Relaxed structures: amorphous DyYO3 on 4H-SiC

The learned potential PET-MAD made the insulator by melting and quenching. DFT then relaxed each cell, the stacks only partly.

A periodic stack with two interfaces, and hydrogen caps where the channel is cut (C120Dy18H24O66Si120Y18), relaxed in r2SCAN:
366
Lattice="9.2284 5.328 0 -9.2284 5.328 0 0 0 45.3915" pbc="T T T"
Si 1.486 8.014 0.057
Si -6.147 5.336 0.43
C -3.107 1.798 0.555
C -0.038 1.801 0.578
C 3.077 1.802 0.621
C -4.605 4.441 0.647
C 1.54 4.434 0.578
C 7.689 4.439 0.594
C -1.547 4.457 0.57
C 4.607 4.474 0.623
C -3.111 7.109 0.603
C -0.038 7.1 0.611
C -7.715 4.477 0.666
C 3.032 7.123 0.656
Si -0.018 1.786 2.482
Si -1.534 4.444 2.473
Si 1.533 4.439 2.481
Si 4.618 4.449 2.499
Si 7.687 4.441 2.488
Si -3.075 7.106 2.496
Si -0.01 7.094 2.496
Si 3.071 7.097 2.52
Si 6.148 7.103 2.47
Si 3.078 1.788 2.558
Si -4.602 4.434 2.563
Si 1.527 9.772 2.573
C -1.538 0.888 3.142
C 1.538 0.888 3.142
C -6.152 3.552 3.142
C -3.076 3.552 3.142
C 0 3.552 3.142
C 3.076 3.552 3.142
C 6.152 3.552 3.142
C -4.614 6.216 3.142
C -1.538 6.216 3.142
C 1.538 6.216 3.142
C 4.614 6.216 3.142
C 0 8.88 3.142
Si -1.538 0.888 5.036
Si 1.538 0.888 5.036
Si -6.152 3.552 5.036
Si -3.076 3.552 5.036
Si 0 3.552 5.036
Si 3.076 3.552 5.036
Si 6.152 3.552 5.036
Si -4.614 6.216 5.036
Si -1.538 6.216 5.036
Si 1.538 6.216 5.036
Si 4.614 6.216 5.036
Si 0 8.88 5.036
C -3.076 1.776 5.666
C 0 1.776 5.666
C 3.076 1.776 5.666
C -7.69 4.44 5.666
C -4.614 4.44 5.666
C -1.538 4.44 5.666
C 1.538 4.44 5.666
C 4.614 4.44 5.666
C 7.69 4.44 5.666
C -3.076 7.104 5.666
C 0 7.104 5.666
C 3.076 7.104 5.666
Si -3.076 1.776 7.554
Si 0 1.776 7.554
Si 3.076 1.776 7.554
Si -7.69 4.44 7.554
Si -4.614 4.44 7.554
Si -1.538 4.44 7.554
Si 1.538 4.44 7.554
Si 4.614 4.44 7.554
Si 7.69 4.44 7.554
Si -3.076 7.104 7.554
Si 0 7.104 7.554
Si 3.076 7.104 7.554
C 0 0 8.178
C -4.614 2.664 8.178
C -1.538 2.664 8.178
C 1.538 2.664 8.178
C 4.614 2.664 8.178
C -6.152 5.328 8.178
C -3.076 5.328 8.178
C 0 5.328 8.178
C 3.076 5.328 8.178
C 6.152 5.328 8.178
C -1.538 7.992 8.178
C 1.538 7.992 8.178
Si 0 0 10.071
Si -4.614 2.664 10.071
Si -1.538 2.664 10.071
Si 1.538 2.664 10.071
Si 4.614 2.664 10.071
Si -6.152 5.328 10.071
Si -3.076 5.328 10.071
Si 0 5.328 10.071
Si 3.076 5.328 10.071
Si 6.152 5.328 10.071
Si -1.538 7.992 10.071
Si 1.538 7.992 10.071
C -3.076 1.776 10.702
C 0 1.776 10.702
C 3.076 1.776 10.702
C -7.69 4.44 10.702
C -4.614 4.44 10.702
C -1.538 4.44 10.702
C 1.538 4.44 10.702
C 4.614 4.44 10.702
C 7.69 4.44 10.702
C -3.076 7.104 10.702
C 0 7.104 10.702
C 3.076 7.104 10.702
H -3.076 1.776 11.772
H 0 1.776 11.772
H 3.076 1.776 11.772
H -7.69 4.44 11.772
H -4.614 4.44 11.772
H -1.538 4.44 11.772
H 1.538 4.44 11.772
H 4.614 4.44 11.772
H 7.69 4.44 11.772
H -3.076 7.104 11.772
H 0 7.104 11.772
H 3.076 7.104 11.772
H -3.076 1.776 15.632
H 0 1.776 15.632
H 3.076 1.776 15.632
H -7.69 4.44 15.632
H -4.614 4.44 15.632
H -1.538 4.44 15.632
H 1.538 4.44 15.632
H 4.614 4.44 15.632
H 7.69 4.44 15.632
H -3.076 7.104 15.632
H 0 7.104 15.632
H 3.076 7.104 15.632
C -3.076 1.776 16.702
C 0 1.776 16.702
C 3.076 1.776 16.702
C -7.69 4.44 16.702
C -4.614 4.44 16.702
C -1.538 4.44 16.702
C 1.538 4.44 16.702
C 4.614 4.44 16.702
C 7.69 4.44 16.702
C -3.076 7.104 16.702
C 0 7.104 16.702
C 3.076 7.104 16.702
Si 0 0 17.333
Si -4.614 2.664 17.333
Si -1.538 2.664 17.333
Si 1.538 2.664 17.333
Si 4.614 2.664 17.333
Si -6.152 5.328 17.333
Si -3.076 5.328 17.333
Si 0 5.328 17.333
Si 3.076 5.328 17.333
Si 6.152 5.328 17.333
Si -1.538 7.992 17.333
Si 1.538 7.992 17.333
C 0 0 19.227
C -4.614 2.664 19.227
C -1.538 2.664 19.227
C 1.538 2.664 19.227
C 4.614 2.664 19.227
C -6.152 5.328 19.227
C -3.076 5.328 19.227
C 0 5.328 19.227
C 3.076 5.328 19.227
C 6.152 5.328 19.227
C -1.538 7.992 19.227
C 1.538 7.992 19.227
Si -3.076 1.776 19.85
Si 0 1.776 19.85
Si 3.076 1.776 19.85
Si -7.69 4.44 19.85
Si -4.614 4.44 19.85
Si -1.538 4.44 19.85
Si 1.538 4.44 19.85
Si 4.614 4.44 19.85
Si 7.69 4.44 19.85
Si -3.076 7.104 19.85
Si 0 7.104 19.85
Si 3.076 7.104 19.85
C -3.076 1.776 21.738
C 0 1.776 21.738
C 3.076 1.776 21.738
C -7.69 4.44 21.738
C -4.614 4.44 21.738
C -1.538 4.44 21.738
C 1.538 4.44 21.738
C 4.614 4.44 21.738
C 7.69 4.44 21.738
C -3.076 7.104 21.738
C 0 7.104 21.738
C 3.076 7.104 21.738
Si -1.538 0.888 22.369
Si 1.538 0.888 22.369
Si -6.152 3.552 22.369
Si -3.076 3.552 22.369
Si 0 3.552 22.369
Si 3.076 3.552 22.369
Si 6.152 3.552 22.369
Si -4.614 6.216 22.369
Si -1.538 6.216 22.369
Si 1.538 6.216 22.369
Si 4.614 6.216 22.369
Si 0 8.88 22.369
C -1.538 0.888 24.262
C 1.538 0.888 24.262
C -6.152 3.552 24.262
C -3.076 3.552 24.262
C 0 3.552 24.262
C 3.076 3.552 24.262
C 6.152 3.552 24.262
C -4.614 6.216 24.262
C -1.538 6.216 24.262
C 1.538 6.216 24.262
C 4.614 6.216 24.262
C 0 8.88 24.262
Si 0.005 1.771 24.898
Si -4.611 4.438 24.905
Si -1.531 4.442 24.89
Si 1.542 4.428 24.907
Si 4.616 4.434 24.902
Si 7.69 4.44 24.886
Si -6.153 7.101 24.901
Si -3.075 7.104 24.885
Si 0.005 7.1 24.896
Si 3.082 7.108 24.909
Si 6.149 7.097 24.9
Si 1.542 9.764 24.901
C 0.011 1.749 26.789
C -4.589 4.439 26.801
C -1.508 4.436 26.766
C 1.563 4.402 26.817
C 4.622 4.415 26.8
C -6.147 7.084 26.798
C -3.059 7.102 26.758
C 0.027 7.086 26.792
C 3.102 7.106 26.82
C 6.156 7.079 26.799
C -1.531 9.754 26.759
C 1.557 9.751 26.789
Si -4.578 2.679 27.448
Si -1.528 2.657 27.358
Si -6.136 5.312 27.422
Si -3.034 5.34 27.407
Si 0.032 5.303 27.417
Si 3.096 5.32 27.411
Si 6.171 5.288 27.418
Si -4.6 7.949 27.408
Si -1.519 7.984 27.356
Si 1.557 7.988 27.432
Si 0.005 10.611 27.42
Si 1.542 2.604 27.452
O -1.557 2.68 28.984
O -2.936 5.372 29.016
O -1.495 8.006 28.997
O -0.038 10.562 29.034
O 1.506 2.506 29.14
O -4.509 2.72 29.129
O 6.126 5.178 29.08
O -6.141 5.327 29.059
O 0.17 5.315 29.068
O 3.103 5.36 29.064
O -4.579 7.852 29.056
O 1.545 7.999 29.092
Dy -0.384 1.484 30.382
Dy -2.784 3.858 30.438
Dy 1.689 4.308 30.397
Y 4.648 6.261 30.408
Dy -0.065 7.064 30.39
Dy -3.03 8.669 30.36
Dy -6.7 3.886 30.622
Y -5.753 6.799 30.703
O -2.636 1.684 31.404
O -0.455 3.559 31.384
O 3.804 3.703 31.372
O -4.609 4.916 31.472
O -7.718 6.023 31.473
O -1.852 7.191 31.624
O 3.457 7.506 31.68
O 1.147 5.715 31.98
O 0.745 8.505 32.053
O 6.367 4.345 32.468
O -5.684 6.844 33.211
Y -0.239 4.483 33.286
Dy 2.078 7.311 33.264
Y 6.587 6.346 33.424
Dy -1.261 8.314 33.352
Y 4.496 3.504 33.554
Y -4.307 5.227 33.64
Y -7.733 6.083 33.666
O -2.327 3.74 34.126
O 1.045 3.001 34.197
O -6.362 4.08 34.176
O 8.443 5.361 34.289
O -3.079 7.384 34.293
O 4.701 5.701 34.362
O 0.103 6.659 34.402
O 3.99 3.228 35.886
O -4.259 5.175 35.98
O -7.539 6.072 36.044
Dy 1.796 2.978 36.272
Y -2.42 3.728 36.311
Dy -6.296 4.346 36.372
Dy -3.493 7.246 36.468
Y 4.573 5.375 36.573
Y 8.697 5.353 36.599
Dy 0.359 6.628 36.594
O 2.088 5.285 36.791
O 0.781 8.784 36.795
O -3.863 2.235 37.007
O -0.573 2.451 37.063
O 6.565 4.203 37.071
O -1.598 5.718 37.171
O 2.061 2.843 38.543
O -6.113 3.814 38.621
O -3.792 7.081 38.664
O 9.047 5.345 38.787
O 4.339 5.489 38.827
O 0.561 6.726 38.88
Dy 2.094 5.056 39.144
Y 4.828 7.853 39.176
Y 1.018 8.894 39.184
Dy 0.067 2.2 39.254
Y 6.131 3.842 39.363
Dy -1.547 5.748 39.461
Dy -5.669 6.934 39.813
O -2.845 3.897 40.065
O 0.032 4.248 40.17
O -1.853 7.548 40.769
O 4.551 3.17 40.885
O 1.444 1.809 40.995
O 6.733 5.005 41.05
O 2.398 5.403 41.282
O 4.541 7.29 41.307
O 1.176 9.214 41.367
O -5.215 5.737 41.628
Y 4.72 5.04 42.129
Y 0.991 3.996 42.245
Y -3.29 3.415 42.34
Dy -0.99 9.355 42.274
Dy -3.49 7.029 42.364
Y 2.559 7.355 42.378
Y -7.273 5.789 42.516
O -1.651 2.772 43.617
O 1.629 2.463 43.729
O 4.558 2.821 43.735
O -9.146 5.337 43.726
O -3.203 5.272 43.703
O 0.095 5.294 43.675
O 6.217 5.253 43.709
O 3.117 5.508 43.741
O -1.733 7.915 43.712
O -4.886 2.827 43.764
O 1.392 8.234 43.866
Si -1.575 2.696 45.253
Si -3.078 5.34 45.347
Si 0.003 5.335 45.295
Si 6.152 5.333 45.322
Si -1.577 7.98 45.346
Si -0.032 0.034 45.358
Si 1.516 2.651 45.354
Si 4.613 2.729 45.358
Si 3.073 5.364 45.368
Si 4.537 7.995 45.381

A periodic stack with two interfaces, and hydrogen caps where the channel is cut (C120Dy18H24O66Si120Y18), relaxed in r2SCAN:
366
Lattice="9.2284 5.328 0 -9.2284 5.328 0 0 0 45.1425" pbc="T T T"
Si 1.568 2.663 0.007
Si -6.112 5.324 0.03
Si 0.009 5.305 0.023
Si 3.06 5.351 0.012
Si -3.067 5.341 0.052
C 7.712 4.455 0.541
C -3.083 1.791 0.597
C 0.009 1.79 0.594
C -4.595 4.429 0.64
C 1.547 4.434 0.636
C -7.689 4.461 0.588
C -1.534 4.451 0.648
C 4.616 4.463 0.588
C -6.13 7.106 0.618
C -3.082 7.127 0.609
C -0.006 7.095 0.618
C 3.057 7.125 0.619
Si -3.08 1.777 2.497
Si 0.002 1.774 2.496
Si -7.694 4.445 2.495
Si -4.61 4.434 2.522
Si -1.537 4.44 2.522
Si 1.54 4.437 2.519
Si 4.615 4.443 2.491
Si 7.697 4.443 2.476
Si -6.146 7.105 2.507
Si -3.078 7.111 2.504
Si -0.002 7.101 2.508
Si 3.073 7.108 2.51
C -1.538 0.888 3.142
C 1.538 0.888 3.142
C -6.152 3.552 3.142
C -3.076 3.552 3.142
C 0 3.552 3.142
C 3.076 3.552 3.142
C 6.152 3.552 3.142
C -4.614 6.216 3.142
C -1.538 6.216 3.142
C 1.538 6.216 3.142
C 4.614 6.216 3.142
C 0 8.88 3.142
Si -1.538 0.888 5.036
Si 1.538 0.888 5.036
Si -6.152 3.552 5.036
Si -3.076 3.552 5.036
Si 0 3.552 5.036
Si 3.076 3.552 5.036
Si 6.152 3.552 5.036
Si -4.614 6.216 5.036
Si -1.538 6.216 5.036
Si 1.538 6.216 5.036
Si 4.614 6.216 5.036
Si 0 8.88 5.036
C -3.076 1.776 5.666
C 0 1.776 5.666
C 3.076 1.776 5.666
C -7.69 4.44 5.666
C -4.614 4.44 5.666
C -1.538 4.44 5.666
C 1.538 4.44 5.666
C 4.614 4.44 5.666
C 7.69 4.44 5.666
C -3.076 7.104 5.666
C 0 7.104 5.666
C 3.076 7.104 5.666
Si -3.076 1.776 7.554
Si 0 1.776 7.554
Si 3.076 1.776 7.554
Si -7.69 4.44 7.554
Si -4.614 4.44 7.554
Si -1.538 4.44 7.554
Si 1.538 4.44 7.554
Si 4.614 4.44 7.554
Si 7.69 4.44 7.554
Si -3.076 7.104 7.554
Si 0 7.104 7.554
Si 3.076 7.104 7.554
C 0 0 8.178
C -4.614 2.664 8.178
C -1.538 2.664 8.178
C 1.538 2.664 8.178
C 4.614 2.664 8.178
C -6.152 5.328 8.178
C -3.076 5.328 8.178
C 0 5.328 8.178
C 3.076 5.328 8.178
C 6.152 5.328 8.178
C -1.538 7.992 8.178
C 1.538 7.992 8.178
Si 0 0 10.071
Si -4.614 2.664 10.071
Si -1.538 2.664 10.071
Si 1.538 2.664 10.071
Si 4.614 2.664 10.071
Si -6.152 5.328 10.071
Si -3.076 5.328 10.071
Si 0 5.328 10.071
Si 3.076 5.328 10.071
Si 6.152 5.328 10.071
Si -1.538 7.992 10.071
Si 1.538 7.992 10.071
C -3.076 1.776 10.702
C 0 1.776 10.702
C 3.076 1.776 10.702
C -7.69 4.44 10.702
C -4.614 4.44 10.702
C -1.538 4.44 10.702
C 1.538 4.44 10.702
C 4.614 4.44 10.702
C 7.69 4.44 10.702
C -3.076 7.104 10.702
C 0 7.104 10.702
C 3.076 7.104 10.702
H -3.076 1.776 11.772
H 0 1.776 11.772
H 3.076 1.776 11.772
H -7.69 4.44 11.772
H -4.614 4.44 11.772
H -1.538 4.44 11.772
H 1.538 4.44 11.772
H 4.614 4.44 11.772
H 7.69 4.44 11.772
H -3.076 7.104 11.772
H 0 7.104 11.772
H 3.076 7.104 11.772
H -3.076 1.776 15.632
H 0 1.776 15.632
H 3.076 1.776 15.632
H -7.69 4.44 15.632
H -4.614 4.44 15.632
H -1.538 4.44 15.632
H 1.538 4.44 15.632
H 4.614 4.44 15.632
H 7.69 4.44 15.632
H -3.076 7.104 15.632
H 0 7.104 15.632
H 3.076 7.104 15.632
C -3.076 1.776 16.702
C 0 1.776 16.702
C 3.076 1.776 16.702
C -7.69 4.44 16.702
C -4.614 4.44 16.702
C -1.538 4.44 16.702
C 1.538 4.44 16.702
C 4.614 4.44 16.702
C 7.69 4.44 16.702
C -3.076 7.104 16.702
C 0 7.104 16.702
C 3.076 7.104 16.702
Si 0 0 17.333
Si -4.614 2.664 17.333
Si -1.538 2.664 17.333
Si 1.538 2.664 17.333
Si 4.614 2.664 17.333
Si -6.152 5.328 17.333
Si -3.076 5.328 17.333
Si 0 5.328 17.333
Si 3.076 5.328 17.333
Si 6.152 5.328 17.333
Si -1.538 7.992 17.333
Si 1.538 7.992 17.333
C 0 0 19.227
C -4.614 2.664 19.227
C -1.538 2.664 19.227
C 1.538 2.664 19.227
C 4.614 2.664 19.227
C -6.152 5.328 19.227
C -3.076 5.328 19.227
C 0 5.328 19.227
C 3.076 5.328 19.227
C 6.152 5.328 19.227
C -1.538 7.992 19.227
C 1.538 7.992 19.227
Si -3.076 1.776 19.85
Si 0 1.776 19.85
Si 3.076 1.776 19.85
Si -7.69 4.44 19.85
Si -4.614 4.44 19.85
Si -1.538 4.44 19.85
Si 1.538 4.44 19.85
Si 4.614 4.44 19.85
Si 7.69 4.44 19.85
Si -3.076 7.104 19.85
Si 0 7.104 19.85
Si 3.076 7.104 19.85
C -3.076 1.776 21.738
C 0 1.776 21.738
C 3.076 1.776 21.738
C -7.69 4.44 21.738
C -4.614 4.44 21.738
C -1.538 4.44 21.738
C 1.538 4.44 21.738
C 4.614 4.44 21.738
C 7.69 4.44 21.738
C -3.076 7.104 21.738
C 0 7.104 21.738
C 3.076 7.104 21.738
Si -1.538 0.888 22.369
Si 1.538 0.888 22.369
Si -6.152 3.552 22.369
Si -3.076 3.552 22.369
Si 0 3.552 22.369
Si 3.076 3.552 22.369
Si 6.152 3.552 22.369
Si -4.614 6.216 22.369
Si -1.538 6.216 22.369
Si 1.538 6.216 22.369
Si 4.614 6.216 22.369
Si 0 8.88 22.369
C -1.538 0.888 24.262
C 1.538 0.888 24.262
C -6.152 3.552 24.262
C -3.076 3.552 24.262
C 0 3.552 24.262
C 3.076 3.552 24.262
C 6.152 3.552 24.262
C -4.614 6.216 24.262
C -1.538 6.216 24.262
C 1.538 6.216 24.262
C 4.614 6.216 24.262
C 0 8.88 24.262
Si -3.077 1.778 24.939
Si -0.014 1.768 24.885
Si -4.618 4.431 24.939
Si -1.551 4.438 24.938
Si 1.534 4.446 24.852
Si 4.622 4.446 24.894
Si 7.69 4.439 24.896
Si -6.144 7.102 24.853
Si -3.076 7.101 24.903
Si -0.001 7.098 24.879
Si 3.086 7.097 24.904
Si 1.539 9.761 24.898
C 0.01 7.08 26.738
C 3.083 1.781 26.766
C 1.514 4.434 26.762
C 4.617 4.445 26.768
C -3.086 7.097 26.792
C 3.086 7.064 26.799
C -1.541 9.764 26.767
C 1.545 9.756 26.775
C -0.024 1.748 26.867
C -4.637 4.428 26.866
C -1.561 4.43 26.858
C 6.159 7.093 26.864
Si 1.527 2.653 27.055
Si -1.513 7.979 27.335
Si 1.541 7.967 27.348
Si 4.623 2.694 27.401
Si 3.071 5.269 27.41
Si -6.187 5.343 27.471
Si -3.108 5.342 27.509
Si -0.018 5.332 27.459
Si 6.157 5.295 27.472
Si 4.605 7.958 27.5
Si 0.005 10.579 27.459
Si -1.56 2.666 27.562
O 4.593 2.786 29.02
O 2.941 5.104 29.039
O 1.57 7.901 28.974
O -1.409 7.983 28.95
O 6.163 5.198 29.108
O 0.035 5.322 29.067
O -6.255 5.593 29.065
O 0.043 10.474 29.068
O -1.561 2.649 29.225
O -3.155 5.399 29.151
O 4.566 7.835 29.159
Y 2.941 6.859 30.305
Y -2.858 8.495 30.379
Dy -1.45 4.733 30.502
Y 0.17 8.361 30.549
Y 3.264 3.496 30.725
Dy -4.938 5.163 30.741
Y 6.246 6.824 30.691
Dy 0.688 0.732 30.922
O 1.284 2.793 31.072
O -3.403 3.673 31.317
O -7.163 4.455 31.358
O 7.903 4.659 31.424
O 4.29 5.489 31.441
O -1.358 6.943 31.416
O -4.405 7.265 31.418
O 1.515 7.186 31.958
O -0.885 4.247 32.669
O 6.573 6.838 32.936
O 3.144 3.314 33.086
O 0.419 0.936 33.192
O -5.086 5.126 33.23
Dy 0.936 3.096 33.257
Dy -0.35 6.412 33.342
Y -3.185 3.626 33.514
Y 2.257 9.094 33.462
Y 7.762 5.101 33.585
Y 3.816 5.441 33.641
Y -4.316 7.205 33.577
O 5.654 4.098 34.13
O 0.016 8.588 34.113
O 1.425 5.194 34.168
O -2.435 6.135 34.205
O 3.871 7.677 34.164
O -3.17 3.673 35.801
O -7.022 4.215 35.81
O 3.71 5.385 36.16
O -4.339 7.15 36.234
Dy 5.431 4.012 36.327
Y 1.557 4.943 36.303
Dy -2.587 5.663 36.315
Dy 0.19 8.631 36.342
O 1.529 2.721 36.405
Dy 4.102 8.002 36.382
O 7.566 4.528 36.459
O -0.278 6.413 36.512
Dy -6.392 6.187 36.563
O -4.907 4.553 37.869
O 5.276 6.872 38.026
O 2.28 7.374 38.011
O -7.34 6.086 38.455
O 5.366 3.901 38.646
O 1.391 4.72 38.575
O -2.184 5.691 38.575
O -0.141 8.798 38.647
Y 0.726 2.563 38.705
Dy 7.423 5.055 38.768
Dy 3.642 5.731 38.897
Dy 0.016 6.556 38.903
Dy -3.21 3.379 39.037
O -1.342 1.955 39.093
Y -6.721 4.04 39.19
Dy -3.811 6.981 39.373
O 4.148 8.188 40.422
O -5.218 6.024 40.745
O -2.506 7.596 40.902
O 0.787 2.523 40.954
O 3.533 5.121 40.999
O 7.495 5.085 40.976
O -2.424 4.001 41.063
O 0.543 6.438 41.077
O 1.728 9.548 41.193
Y -1.346 1.891 41.663
Y 5.493 4.049 42.005
Y -0.196 8.997 42.03
Dy -4.396 4.411 42.131
Y 1.55 4.362 42.13
Dy -1.526 5.966 42.142
Y -7.124 6.275 42.054
Dy 2.892 7.194 42.121
O 0.132 0.117 43.345
O 4.615 2.765 43.438
O 6.175 5.409 43.444
O -1.531 2.731 43.521
O 1.666 2.658 43.501
O 0.025 5.213 43.512
O -5.969 5.293 43.536
O -3.045 5.35 43.549
O 2.932 5.432 43.512
O -1.504 7.899 43.453
O 1.408 8.027 43.487
O 4.452 8.005 43.457
Si 0.027 0.045 45.044
Si -1.539 2.688 45.131
Si 4.613 2.688 45.073
Si 6.156 5.359 45.08
Si -1.535 7.98 45.115
Si 1.507 8.006 45.127
Si 4.595 7.99 45.127
